Relaxed structures: amorphous In43Ge30Sn14Ga13 oxide

A learned potential made each cell by melting and quenching, and DFT then relaxed it at 0 K.

A cell of the glass, with its volume free (Ga5Ge11In15O62Sn5), relaxed in r2SCAN+rVV10:
98
Lattice="10.7323 0 0 0 10.7323 0 0 0 10.7323" pbc="T T T"
Ge 9.798 9.713 0.042
O 5.472 10.576 0.034
O 8.998 6.545 0.093
O 10.227 3.01 0.292
Ga 4.416 1.373 0.481
O 5.169 4.971 0.524
O 3.298 8.293 0.614
In 1.172 4.232 1.048
Ge 1.515 0.839 1.141
O 7.459 3.997 1.082
O 6.355 7.717 1.106
O 2.345 2.499 1.374
In 6.774 9.8 1.472
O 9.721 8.869 1.582
In 9.038 2.682 1.91
O 7.382 1.27 1.961
Sn 9.443 6.76 2.036
O 10.297 4.959 2.124
O 4.683 1.579 2.303
In 6.257 5.286 2.316
Ge 3.251 9.008 2.254
O 2.255 10.432 2.259
O 0.123 1.447 2.379
O 2.823 4.927 2.439
O 4.855 9.513 2.865
Sn 3.521 3.105 3.049
O 7.786 6.44 3.147
Ge 6.383 2.02 3.223
O 7.519 9.293 3.31
O 5.492 3.603 3.378
O 2.538 7.898 3.375
O 7.928 3.253 3.612
O 5.135 6.558 3.573
O 10.418 7.568 3.553
In 9.564 9.6 3.837
Ga 6.613 7.76 3.876
Sn 3.179 6.203 4.102
Ge 0.394 1.407 4.228
O 2.117 2.314 4.225
O 10.59 3.313 4.423
O 0.789 10.377 4.356
O 9.311 0.956 4.511
O 6.145 1.028 4.628
Ga 5.203 10.197 4.59
O 3.522 4.337 4.924
Ge 8.951 3.68 4.96
O 1.3 5.673 4.994
Ga 1.559 3.833 5.289
O 9.016 5.379 5.399
Sn 10.384 6.886 5.411
O 5.893 8.648 5.389
O 8.947 8.416 5.542
O 3.735 10.675 5.66
O 1.212 8.108 5.962
O 0.644 1.633 6.126
O 3.703 6.771 6.215
In 1.574 10.228 6.304
O 8.384 3.104 6.513
O 6.254 5.667 6.519
In 9.247 1.11 6.651
In 4.642 4.409 6.728
O 4.996 2.432 7.013
Ge 4.177 0.932 7.095
O 2.007 3.72 7.096
Ge 2.33 7.426 7.104
In 5.572 7.593 7.133
O 10.448 10.153 7.196
In 8.116 5.257 7.403
O 9.72 6.875 7.426
Sn 8.995 8.877 7.539
O 7.864 10.621 7.628
O 2.552 0.831 7.812
Ga 1.267 2.14 7.938
O 1.431 6.18 7.966
O 2.64 8.869 8.008
O 7.405 7.81 8.172
O 5.092 10.594 8.155
O 10.226 1.838 8.45
O 3.885 5.066 8.649
O 9.741 4.634 8.711
Ge 2.18 4.68 8.693
In 6.8 0.685 9.231
O 6.864 5.139 9.184
O 4.909 7.687 9.17
Ge 9.514 3.063 9.447
In 10.532 6.541 9.392
O 10.084 8.625 9.41
O 7.795 2.613 9.515
O 1.608 3.249 9.506
In 3.835 9.571 9.624
O 5.375 2.46 10.063
In 7.024 7.09 10.069
Ge 6.464 3.844 10.346
O 1.765 5.717 10.364
In 3.886 6.405 10.528
O 2.894 0.548 10.581
O 8.14 10.28 10.557
O 0.311 0.199 10.731

A cell of the glass, with its volume free (Ga4Ge11In16O62Sn5), relaxed in r2SCAN+rVV10:
98
Lattice="10.758 0 0 0 10.758 0 0 0 10.758" pbc="T T T"
In 2.144 5.004 0.139
O 7.054 4.264 0.208
O 0.76 6.664 0.24
O 4.879 2.023 0.339
Ge 3.071 9.757 0.285
O 9.278 8.316 0.438
In 9.332 10.542 0.365
Ga 6.738 2.423 0.575
Ge 1.459 1.602 0.702
O 3.957 5.926 0.839
O 8.614 2.25 0.867
O 7.216 10.26 1.033
O 2.343 0.194 1.321
O 2.63 2.947 1.289
O 6.271 6.728 1.327
O 3.941 8.639 1.292
O 9.271 5.248 1.428
In 7.538 8.449 1.935
Ge 4.591 7.128 2.015
O 0.494 2.333 2.109
O 1.364 5.19 2.146
In 10.501 6.743 2.14
Ga 4.251 2.42 2.23
O 6.041 2.897 2.351
O 9.592 10.707 2.365
In 7.451 5.261 2.453
Ge 1.607 3.626 2.846
O 0.728 8.577 2.774
In 9.306 1.994 2.984
O 4.312 0.86 3.207
O 8.495 7.117 3.207
O 5.752 8.22 3.196
O 3.33 3.659 3.508
O 3.701 6.614 3.548
O 8.385 3.733 3.625
Sn 10.577 10.02 3.923
O 1.533 0.452 3.996
O 7.419 1.182 3.989
O 6.006 5.007 4.008
O 0.099 6.399 4.266
In 1.875 7.622 4.262
Ge 3.231 0.228 4.362
Sn 6.639 3.021 4.36
O 0.778 3.446 4.4
Ga 4.231 4.985 4.497
O 3.478 9.2 4.497
O 9.909 0.974 4.831
Ge 5.188 8.705 4.76
O 8.583 9.369 4.755
Ge 7.656 0.029 5.28
In 9.169 7.339 5.319
O 5.941 10.169 5.34
O 4.94 2.699 5.404
O 0.361 8.822 5.508
In 0.935 1.751 5.697
In 0.587 4.985 5.81
O 2.169 6.404 5.925
O 3.009 0.71 6.064
O 5.206 7.59 6.12
O 7.091 3.485 6.306
O 4.255 4.953 6.425
O 9.456 5.546 6.358
O 7.816 0.912 6.782
Ge 5.348 3.539 6.975
O 1.024 3.374 7.052
Sn 3.516 6.776 7.313
O 8.048 7.606 7.313
O 2.921 8.826 7.426
In 0.963 9.522 7.359
O 0.417 0.677 7.456
In 8.157 4.632 7.619
In 4.149 10.648 7.586
Ga 6.276 7.994 7.784
O 5.966 9.816 7.941
O 4.595 2.127 8.029
O 6.157 4.43 8.376
Ge 8.171 1.146 8.46
O 10.686 8.019 8.501
O 4.951 6.956 8.644
In 0.507 2.324 8.744
O 9.041 2.747 8.67
O 2.228 6.348 8.859
O 8.783 10.367 9.098
O 8.929 5.614 9.32
Sn 8.831 7.653 9.292
O 6.837 1.389 9.6
Ge 1.237 7.557 9.63
O 2.38 1.758 9.735
Ge 3.973 2.514 9.655
O 3.73 4.235 9.664
O 6.934 8.017 9.699
O 4.18 10.386 9.829
O 1.745 9.18 10.023
In 6.253 10.063 10.008
In 5.504 5.534 10.131
O 0.421 3.784 10.281
O 0.129 0.997 10.461
Sn 9.197 4.04 10.656

A cell of the glass, with its volume free (Ga5Ge11In15O62Sn5), relaxed in r2SCAN+rVV10:
98
Lattice="10.6921 0 0 0 10.6921 0 0 0 10.6921" pbc="T T T"
O 4.812 5.094 0.407
O 7.942 5.447 0.373
O 3.586 10.503 0.382
Ge 9.609 2 0.5
O 5.069 8.376 0.46
O 0.214 0.81 0.627
O 6.307 10.639 0.603
O 1.689 4.888 0.996
O 10.288 3.517 1.19
O 2.419 2.355 1.435
O 6.305 2.71 1.375
O 1.366 8.357 1.365
Ga 4.316 2.822 1.547
O 8.099 7.992 1.476
In 3.341 9.064 1.854
Ge 4.799 5.678 2.048
In 10 8.851 1.962
In 6.39 8.982 1.989
O 8.74 1.481 2.071
Ge 1.18 3.486 2.118
Sn 8.231 5.998 2.264
In 1.317 6.414 2.441
O 3.497 6.844 2.458
O 6.248 6.5 2.588
O 4.696 1.392 2.811
O 9.991 6.845 2.783
O 4.285 4.19 2.864
Sn 6.784 1.764 3.09
O 8.202 4.287 3.171
Ge 9.869 1.113 3.421
O 0.507 2.233 3.408
O 2.574 10.27 3.417
O 7.078 10.455 3.396
O 1.385 4.564 3.509
O 4.961 8.817 3.604
O 10.137 10.111 3.567
Ge 3.571 0.802 4.088
O 1.711 7.501 4.322
O 8.688 1.75 4.626
In 3.894 7.27 4.565
O 6.25 2.86 4.699
O 2.877 2.235 4.832
Ga 6.171 9.719 4.867
O 4.918 0.337 5.239
In 4.319 3.76 5.197
In 7.913 4.061 5.167
O 5.094 5.692 5.224
In 0.959 3.487 5.274
O 9.556 7.547 5.536
Ge 0.621 7.784 5.662
O 9.898 4.553 5.778
O 6.365 8.284 6.035
O 10.682 1.672 6.19
O 2.533 4.607 6.153
O 7.608 10.609 6.167
Ge 8.913 1.154 6.398
O 7.695 5.691 6.457
O 3.413 7.358 6.607
O 1.035 9.129 6.693
O 0.744 6.397 6.832
Ge 9.48 5.995 6.866
In 8.204 8.76 6.905
O 2.977 0.052 6.988
O 8.125 2.597 7.111
In 5.745 6.451 7.091
O 4.546 2.808 7.204
In 4.887 0.788 7.253
Ge 2.46 5.884 7.518
In 1.02 0.551 7.554
Sn 2.867 8.923 7.818
O 9.514 0.091 7.866
O 9.284 7.474 8.048
O 4.158 5.338 8.164
O 9.367 4.968 8.428
O 4.733 9.148 8.427
Ge 8.535 3.425 8.617
O 1.791 4.6 8.685
Sn 3.498 3.475 8.756
O 2.26 7.283 8.837
O 2.055 1.964 8.936
O 5.917 0.642 8.97
O 6.605 6.496 8.978
O 7.317 9.128 9.195
O 1.584 9.986 9.232
O 6.934 3.476 9.388
O 9.968 2.833 9.517
Ga 8.66 10.378 9.52
Ge 5.599 9.663 9.906
In 8.361 7.293 9.963
In 0.778 8.18 9.981
In 0.266 4.748 10.088
Ga 6.355 5.121 10.143
O 8.235 1.321 10.232
O 4.4 2.549 10.316
Ga 6.306 1.769 10.418
O 9.695 9.227 10.501
Sn 2.084 0.911 10.622
O 10.313 6.613 10.573

A cell of the glass, with its volume free (Ga5Ge11In17O65Sn5), relaxed in r2SCAN+rVV10:
103
Lattice="10.9531 0 0 0 10.9531 0 0 0 10.9531" pbc="T T T"
O 10.356 5.013 0.167
O 0.05 7.731 0.154
O 8.526 2.544 0.256
O 1.962 3.883 0.424
O 3.683 1.678 0.634
In 3.523 5.239 0.623
O 10.235 10.33 0.613
In 8.395 4.623 0.734
O 7.659 9.36 0.901
O 6.009 0.952 1.038
Ga 9.752 1.393 1.142
Ge 1.65 7.63 1.061
Sn 9.544 8.58 1.341
O 3.016 8.677 1.376
O 8.452 6.775 1.507
In 6.476 7.689 1.636
O 5.056 6.186 1.712
Sn 0.563 4.554 1.797
O 1.85 6.122 2.031
O 4.552 3.863 2.083
O 10.351 2.869 2.206
Sn 4.774 1.929 2.39
O 0.561 8.637 2.398
O 7.316 4.193 2.505
O 0.871 0.723 2.557
In 7.035 10.742 2.571
O 8.853 0.738 2.653
O 5.562 9.249 2.695
Ge 5.733 5.021 2.944
Ga 3.852 8.725 2.977
O 1.555 3.479 3.253
O 10.318 5.319 3.329
O 8.915 8.756 3.279
Ge 1.069 10.061 3.289
O 6.38 1.717 3.532
Ge 0.469 2.099 3.664
O 6.632 6.426 3.711
In 8.683 6.656 3.75
In 8.176 2.71 3.803
O 2.783 10.049 3.76
O 3.686 1.772 4.029
O 3.997 7.484 4.327
O 4.946 4.675 4.542
O 9.944 2.058 4.677
In 3.08 3.695 4.673
O 7.189 10.52 4.74
O 0.289 10.351 4.813
In 9.217 10.224 4.884
O 1.845 5.489 4.984
Ga 10.896 5.372 5.119
O 1.398 1.904 5.309
In 2.824 0.387 5.419
O 8.4 4.181 5.447
Ge 2.702 6.983 5.392
O 9.663 6.659 5.564
O 1.477 8.151 5.584
O 6.883 7.906 5.765
In 5.702 6.145 5.908
Sn 6.074 9.688 6.111
O 0.176 4.053 6.438
O 4.54 10.853 6.577
O 9.115 0.488 6.734
In 10.552 1.917 6.749
O 3.731 6.352 6.699
O 9.698 9.038 6.686
O 3.228 3.556 6.835
Ga 0.653 9.021 7.023
O 1.931 10.474 7.125
Ge 8.198 4.231 7.195
O 6.38 4.273 7.155
In 8.469 7.385 7.256
Ge 1.594 3.865 7.5
O 7.1 9.941 7.736
O 6.463 6.763 7.931
O 8.79 2.81 8.054
O 9.105 5.543 8.072
Ge 8.963 10.204 8.08
In 4.843 3.413 8.242
O 4.037 8.605 8.206
O 1.065 2.377 8.272
O 0.901 7.666 8.284
Sn 3.434 10.431 8.491
In 2.93 6.936 8.594
O 10.735 10.351 8.575
O 1.639 5.131 8.669
O 3.73 1.648 9.008
O 8.727 8.549 9.067
O 8.33 0.225 9.534
Ga 7.991 2.03 9.547
O 6.118 2.286 9.537
O 4.497 5.24 9.474
Ge 6.11 6.133 9.513
In 10.873 6.229 9.467
In 6.882 9.403 9.826
O 5.05 10.506 9.824
O 7.129 4.9 10.138
O 2.064 10.694 10.078
Ge 0.302 10.723 10.18
In 2.006 2.145 10.283
Ge 5.027 1.187 10.479
O 5.986 7.592 10.494
O 0.073 1.483 10.646
O 2.426 6.775 10.593

A cell of the glass, with its volume free (Ga5Ge11In15O62Sn5), relaxed in r2SCAN+rVV10:
98
Lattice="10.757 0 0 0 10.757 0 0 0 10.757" pbc="T T T"
In 9.522 9.357 0.087
O 10.684 4.836 0.247
O 9.276 7.263 0.329
O 7.161 9.624 0.437
In 7.76 3.301 0.458
O 0.821 9.021 0.48
O 3.756 8.44 0.582
Ga 0.099 1.976 0.923
In 2.097 4.353 0.871
O 5.859 6.676 0.937
In 2.322 10.257 1.133
Ga 4.661 2.169 1.18
O 6.485 1.769 1.331
O 8.177 5.065 1.502
O 9.148 2.415 1.806
Ge 4.956 8.062 1.842
O 1.498 6.401 1.857
O 3.897 3.68 2.013
O 9.06 10.291 1.988
O 3.414 1.071 2.137
Sn 7.042 10.705 2.088
O 0.776 0.683 2.209
O 0.904 3.337 2.242
In 10.259 5.663 2.22
O 5.144 9.915 2.153
Ge 7.31 6.402 2.288
O 6.592 8.06 2.792
O 2.786 9.452 3.044
O 8.841 6.962 3.11
O 4.105 7.113 3.188
Ge 10.272 10.666 3.195
In 2.275 2.409 3.498
Ge 9.07 2.782 3.54
Ge 4.133 10.597 3.543
O 5.388 1.19 3.649
In 4.468 4.976 3.577
O 6.413 5.608 3.604
In 2.002 7.614 3.607
O 0.039 9.143 3.812
O 9.852 4.305 3.876
O 7.657 10.674 3.993
O 7.474 2.957 4.183
O 9.904 1.362 4.262
O 2.58 4.555 4.389
O 0.422 6.48 4.444
O 2.992 0.619 4.751
In 5.976 7.43 4.829
In 9.508 7.869 4.835
Ge 6.06 2.232 4.897
O 5.106 9.532 4.867
O 4.884 3.467 5.129
Sn 0.581 4.653 5.283
O 1.275 2.716 5.359
Ge 6.663 10.311 5.387
O 2.28 8.42 5.662
O 4.779 6.053 5.913
O 7.48 8.858 5.928
Ge 2.221 10.186 5.864
O 0.562 10.601 6.026
O 6.293 1.074 6.235
O 7.387 6.381 6.237
Sn 10.68 1.685 6.451
O 9.935 3.748 6.519
In 3.379 4.219 6.518
O 10.055 7.728 6.78
O 1.641 5.328 6.868
Ge 6.04 5.569 7.148
O 8.948 1.203 7.193
O 6.906 3.936 7.337
In 1.3 7.342 7.29
O 3.104 10.543 7.34
O 3.717 2.45 7.603
Ga 8.71 4.101 7.831
In 8.176 7.692 7.768
O 0.784 1.852 8.214
O 4.651 4.826 8.168
In 5.622 2.679 8.629
O 8.899 5.784 8.643
O 6.275 6.716 8.591
O 2.875 7.963 8.635
O 5.369 9.506 8.582
Ge 3.651 9.517 8.672
O 8.43 9.377 8.927
Ga 8.991 1.338 8.995
Sn 2.532 1.701 9.051
O 0.611 6.857 9.231
O 7.058 1.212 9.266
O 8.894 3.173 9.436
Ga 6.795 10.155 9.486
O 2.832 10.591 9.851
Sn 5.159 5.757 9.984
Ge 9.986 6.098 9.99
O 4.267 2.048 10.15
O 6.069 4.036 10.318
O 9.931 0.747 10.466
O 3.248 5.637 10.488
O 1.654 2.446 10.717
In 2.028 7.393 10.684

A cell of the glass, with its volume free (Ga4Ge11In16O64Sn6), relaxed in r2SCAN+rVV10:
101
Lattice="10.8223 0 0 0 10.8223 0 0 0 10.8223" pbc="T T T"
O 9.758 10.194 0.111
Ge 6.152 9.64 0.2
O 4.827 8.476 0.266
O 5.78 0.508 0.401
O 8.088 5.13 0.362
O 1.569 8.362 0.424
Ga 5.078 3.439 0.515
O 8.885 7.756 0.638
In 8.504 3.094 0.783
O 0.839 1.497 1.044
O 2.872 10.454 1.083
In 4.224 6.689 1.295
Ge 3.351 1.242 1.42
O 6.539 2.758 1.433
Sn 0.945 3.443 1.703
O 4.485 4.656 1.698
O 8.534 1.174 1.83
O 7.057 9.787 1.787
O 0.297 6.679 1.949
Ge 6.644 1.007 1.988
O 9.872 4.088 2.011
Sn 9.161 6.063 1.993
Sn 8.961 9.272 1.97
In 1.605 9.247 2.436
O 2.633 2.463 2.483
O 4.778 1.17 2.563
O 1.989 4.896 2.743
O 2.956 7.514 2.799
O 5.621 6.793 2.862
O 10.503 10.088 2.856
O 8.839 7.7 3.23
O 7.945 5.141 3.314
O 0.293 2.596 3.631
In 3.689 3.981 3.569
Ge 1.306 6.344 3.557
O 2.489 10.74 3.749
O 6.974 1.106 3.834
In 9.335 1.006 3.882
Ge 6.476 5.699 3.947
Ga 4.277 0.028 3.957
O 5.594 9.555 3.97
O 10.571 5.541 4.232
O 0.943 7.986 4.266
O 5.616 4.176 4.376
In 4.496 7.795 4.368
Ge 10.246 3.864 4.607
O 8.36 9.931 4.647
O 8.755 2.963 4.715
In 1.678 1.475 4.912
In 9.846 8.465 4.989
O 2.509 5.995 5.064
Ge 6.716 10.508 5.19
O 10.734 0.44 5.333
O 2.875 3.15 5.304
In 6.783 2.773 5.406
O 6.107 6.698 5.379
O 5.016 0.745 5.488
O 3.509 8.909 5.753
O 0.225 3.636 6.164
O 7.403 0.995 6.349
O 9.068 7.002 6.32
In 1.952 7.744 6.408
Sn 2.035 4.478 6.603
O 6.257 9.462 6.659
O 0.294 8.904 6.761
O 2.166 0.626 6.902
In 6.991 7.592 7.042
In 4.246 10.395 7.059
O 0.863 6.092 7.232
Sn 0.227 0.004 7.287
O 6.843 3.831 7.289
O 3.652 5.166 7.522
O 9.876 1.673 7.613
O 4.533 2.117 7.785
Ge 9.996 6.434 7.787
Ga 8.236 0.83 7.987
O 9.224 10.064 8.14
O 1.553 3.29 8.285
O 3.14 7.927 8.293
Ge 5.977 2.775 8.415
Ga 10.508 3.233 8.38
O 9.472 4.795 8.397
O 5.763 6.628 8.569
O 8.295 7.086 8.625
Ge 4.01 6.409 8.669
In 2.783 1.693 8.84
O 3.882 10.664 9.039
O 7.196 1.744 9.163
In 7.397 5.286 9.23
O 10.673 7.406 9.215
O 0.977 0.352 9.293
O 5.736 4.007 9.716
Sn 9.092 8.688 9.657
O 7.171 9.327 9.67
O 9.807 2.342 10.092
In 2.98 9.216 10.096
O 3.336 6.146 10.297
Ge 10.68 0.86 10.591
In 1.099 6.415 10.744
O 3.67 2.27 10.82
O 0.975 4.397 10.784
